Relaxed structures from a DFT study of NH3 adsorbed on Ir(111), with a quarter layer of O in fcc hollows (2×2)

They can include metastable forms and reference structures, such as a clean host or a free molecule. Learned potentials proposed many of the starting structures, and made any amorphous part.

A slab (H3Ir64NO4), relaxed in rev-vdW-DF2 with the first 32 atoms held:
72
Lattice="10.9141 0 0 -5.4571 9.4519 0 0 0 25.1625" pbc="T T F"
Ir 0 1.575 5.032
Ir 2.729 1.575 5.032
Ir 5.457 1.575 5.032
Ir 8.186 1.575 5.032
Ir -1.364 3.938 5.032
Ir 1.364 3.938 5.032
Ir 4.092 3.938 5.032
Ir 6.821 3.938 5.032
Ir -2.729 6.302 5.032
Ir 0 6.302 5.032
Ir 2.729 6.302 5.032
Ir 5.457 6.302 5.032
Ir -4.092 8.664 5.032
Ir -1.364 8.664 5.032
Ir 1.364 8.664 5.032
Ir 4.092 8.664 5.032
Ir 1.364 0.788 7.26
Ir 4.092 0.788 7.26
Ir 6.821 0.788 7.26
Ir 9.55 0.788 7.26
Ir 0 3.15 7.26
Ir 2.729 3.15 7.26
Ir 5.457 3.15 7.26
Ir 8.186 3.15 7.26
Ir -1.364 5.514 7.26
Ir 1.364 5.514 7.26
Ir 4.092 5.514 7.26
Ir 6.821 5.514 7.26
Ir -2.729 7.877 7.26
Ir 0 7.877 7.26
Ir 2.729 7.877 7.26
Ir 5.457 7.877 7.26
Ir -1.361 2.364 9.442
Ir 4.097 2.363 9.444
Ir -2.723 4.723 9.442
Ir 0 4.723 9.442
Ir 2.734 4.724 9.439
Ir 5.458 4.724 9.444
Ir -4.09 7.089 9.444
Ir -5.453 9.448 9.439
Ir -2.727 9.448 9.444
Ir 1.368 2.361 9.48
Ir 6.824 2.358 9.467
Ir -1.359 7.089 9.467
Ir 1.366 7.098 9.463
Ir 4.092 7.089 9.467
Ir 0.01 9.446 9.456
Ir 2.722 9.446 9.463
Ir -1.36 3.936 11.636
Ir 4.092 3.937 11.634
Ir -4.092 8.666 11.634
Ir 0.044 1.6 11.708
Ir 2.684 1.601 11.709
Ir 5.5 1.623 11.694
Ir 8.143 1.62 11.692
Ir 1.365 3.888 11.708
Ir 6.822 3.885 11.703
Ir -2.682 6.327 11.703
Ir -0.06 6.316 11.692
Ir 2.787 6.313 11.692
Ir 5.41 6.329 11.707
Ir -1.384 8.603 11.694
Ir 4.112 8.608 11.692
Ir 1.366 8.663 11.705
O 6.823 5.513 12.94
O 4.112 0.776 12.951
O 9.531 0.778 12.954
O 1.363 5.534 12.954
N 1.357 8.668 13.849
H 1.355 7.703 14.2
H 0.521 9.153 14.195
H 2.193 9.15 14.2

A slab (H3Ir64NO4), relaxed in vdW-DF2 with the first 32 atoms held:
72
Lattice="11.2731 0 0 -5.6365 9.7628 0 0 0 25.99" pbc="T T F"
Ir 0 1.627 5.198
Ir 2.818 1.627 5.198
Ir 5.637 1.627 5.198
Ir 8.455 1.627 5.198
Ir -1.409 4.068 5.198
Ir 1.409 4.068 5.198
Ir 4.227 4.068 5.198
Ir 7.045 4.068 5.198
Ir -2.818 6.509 5.198
Ir 0 6.509 5.198
Ir 2.818 6.509 5.198
Ir 5.637 6.509 5.198
Ir -4.227 8.949 5.198
Ir -1.409 8.949 5.198
Ir 1.409 8.949 5.198
Ir 4.227 8.949 5.198
Ir 1.409 0.814 7.499
Ir 4.227 0.814 7.499
Ir 7.045 0.814 7.499
Ir 9.864 0.814 7.499
Ir 0 3.254 7.499
Ir 2.818 3.254 7.499
Ir 5.637 3.254 7.499
Ir 8.455 3.254 7.499
Ir -1.409 5.695 7.499
Ir 1.409 5.695 7.499
Ir 4.227 5.695 7.499
Ir 7.045 5.695 7.499
Ir -2.818 8.136 7.499
Ir 0 8.136 7.499
Ir 2.818 8.136 7.499
Ir 5.637 8.136 7.499
Ir -1.407 2.441 9.743
Ir 4.231 2.44 9.744
Ir -2.81 4.877 9.74
Ir 0.001 4.88 9.742
Ir 2.825 4.879 9.738
Ir 5.637 4.88 9.743
Ir -4.226 7.323 9.743
Ir -5.631 9.758 9.738
Ir -2.816 9.76 9.744
Ir 1.41 2.44 9.778
Ir 7.046 2.437 9.767
Ir -1.406 7.324 9.767
Ir 1.41 7.331 9.769
Ir 4.224 7.324 9.767
Ir 0.013 9.755 9.761
Ir 2.811 9.758 9.769
Ir -1.402 4.064 12.006
Ir 4.228 4.065 12.004
Ir -4.225 8.95 12.004
Ir 0.09 1.678 12.121
Ir 2.722 1.683 12.12
Ir 5.723 1.705 12.099
Ir 8.364 1.705 12.097
Ir 1.41 3.964 12.121
Ir 7.047 3.979 12.109
Ir -0.113 6.549 12.097
Ir 2.924 6.543 12.096
Ir -2.741 6.552 12.108
Ir 5.552 6.557 12.111
Ir -1.433 8.835 12.099
Ir 4.25 8.839 12.096
Ir 1.413 8.947 12.085
O 4.244 0.804 13.258
O 9.844 0.806 13.262
O 1.406 5.715 13.262
O 7.044 5.696 13.277
N 1.407 8.95 14.32
H 1.404 7.992 14.672
H 0.578 9.43 14.67
H 2.237 9.427 14.672

A slab (H3Ir64NO4), relaxed in RPBE with the first 32 atoms held:
72
Lattice="10.9911 0 0 -5.4956 9.5186 0 0 0 25.34" pbc="T T F"
Ir 0 1.586 5.068
Ir 2.748 1.586 5.068
Ir 5.496 1.586 5.068
Ir 8.244 1.586 5.068
Ir -1.373 3.966 5.068
Ir 1.373 3.966 5.068
Ir 4.121 3.966 5.068
Ir 6.869 3.966 5.068
Ir -2.748 6.346 5.068
Ir 0 6.346 5.068
Ir 2.748 6.346 5.068
Ir 5.496 6.346 5.068
Ir -4.121 8.725 5.068
Ir -1.373 8.725 5.068
Ir 1.373 8.725 5.068
Ir 4.121 8.725 5.068
Ir 1.373 0.794 7.311
Ir 4.121 0.794 7.311
Ir 6.869 0.794 7.311
Ir 9.617 0.794 7.311
Ir 0 3.173 7.311
Ir 2.748 3.173 7.311
Ir 5.496 3.173 7.311
Ir 8.244 3.173 7.311
Ir -1.373 5.553 7.311
Ir 1.373 5.553 7.311
Ir 4.121 5.553 7.311
Ir 6.869 5.553 7.311
Ir -2.748 7.932 7.311
Ir 0 7.932 7.311
Ir 2.748 7.932 7.311
Ir 5.496 7.932 7.311
Ir -1.371 2.381 9.505
Ir 1.378 2.377 9.542
Ir 4.127 2.38 9.506
Ir 6.873 2.374 9.533
Ir -2.742 4.756 9.504
Ir 0 4.756 9.505
Ir 2.754 4.757 9.501
Ir 5.497 4.756 9.507
Ir -4.119 7.139 9.507
Ir -1.367 7.139 9.533
Ir 1.376 7.149 9.528
Ir 4.121 7.139 9.534
Ir -5.491 9.514 9.501
Ir -2.746 9.514 9.506
Ir 0.012 9.512 9.521
Ir 2.74 9.511 9.529
Ir -1.37 3.964 11.711
Ir 4.122 3.965 11.708
Ir -4.121 8.726 11.708
Ir 0.048 1.613 11.788
Ir 2.7 1.614 11.789
Ir 5.539 1.636 11.775
Ir 8.201 1.632 11.773
Ir 1.375 3.912 11.788
Ir 6.871 3.913 11.785
Ir -2.701 6.372 11.785
Ir -0.06 6.36 11.773
Ir 2.807 6.357 11.773
Ir 5.448 6.373 11.789
Ir -1.395 8.663 11.774
Ir 1.376 8.724 11.801
Ir 4.141 8.669 11.773
O 4.134 0.786 13.041
O 9.607 0.789 13.044
O 1.373 5.564 13.044
O 6.871 5.552 13.034
N 1.368 8.729 13.982
H 1.366 7.769 14.337
H 0.535 9.21 14.331
H 2.199 9.209 14.337
